Dy3PdIn5 (P-62m)

Dy3PdIn5 was derived from Y3PdIn5 (P-62m; itself a constructed crystal) by replacing Y by Dy.

How was it computed?
PBEsol: plane-wave DFT (VASP), gave the structure
HSE06: hybrid DFT (our DFT code), at the PBEsol geometry
MACE-MPA-0: machine-learned potential, relaxed for itself

Computing times, on virtual CPUs of a shared AMD EPYC server
Method | k-points | One run
PBEsol (VASP) | 5×5×7 | not given
r2SCAN (our DFT code) | 5×5×7 | 2 min on 4 CPUs
HSE06 (our DFT code) | 5×5×7 | 18 min on 16 CPUs
MACE-MPA-0 | n/a | under 1 s on 1 CPU
PBEsol+DMFT (w2dynamics) | 8×6×6 | not given
One run is the wall time to compute the 9-atom cell from scratch, at fixed geometry with those k-points, plus any analysis of its bands, orbitals and charges, which differs between methods. DMFT's k-points and times are for primitive cells, which can have fewer atoms, and one run covers its bands and all the iterations of its loop.

PBEsol: Without U the 4f levels lie too near the Fermi level. HSE06: An open 4f shell can settle in one of several states, which need not be the lowest. HSE06 tends to make a metal's bands too wide and its moments too large, so a GGA is often nearer to measurement. The spins were started parallel, and another order may lie lower.

Where are the atoms?
data_Dy3PdIn5
_symmetry_space_group_name_H-M 'P-62m'
_symmetry_Int_Tables_number 189
_cell_length_a 7.481
_cell_length_b 7.481
_cell_length_c 4.415
_cell_angle_alpha 90
_cell_angle_beta 90
_cell_angle_gamma 120
loop_
_atom_site_label
_atom_site_fract_x
_atom_site_fract_y
_atom_site_fract_z
Dy1 0 0.5984 0
Pd1 0 0 0
In1 0.3333 0.6667 0.5
In2 0 0.2391 0.5

What is known of its stability?
At 0 K, MACE-MPA-0 finds no imaginary vibration in a supercell of 18 atoms.

What does the calculation predict?
Formation energy (eV/atom): PBEsol gives −0.619, MACE-MPA-0 gives −0.567
Spin moment per atom (μB): PBEsol gives 1.58, HSE06 gives 1.72
Volume per atom (Å³): PBEsol gives 23.77, MACE-MPA-0 gives 24.55
Bulk modulus (GPa): MACE-MPA-0 gives 61

It has no band gap in PBEsol, and the states at the Fermi level are mainly Dy f. It has none in HSE06 either. PBEsol+U in our DFT code has no result, as its electronic state failed the program's own checks. OFR2 in the program VASP has no result, as it failed a test of convergence. Dynamical mean-field theory (PBEsol+DMFT in w2dynamics; U = 5.1 eV and J = 0.7 eV on Pd d; no 4f states) describes the paramagnet at 600 K. Such results depend on U and J. The paramagnet is a Fermi liquid. It has a mass enhancement of 1.0 and no large unscreened d moment.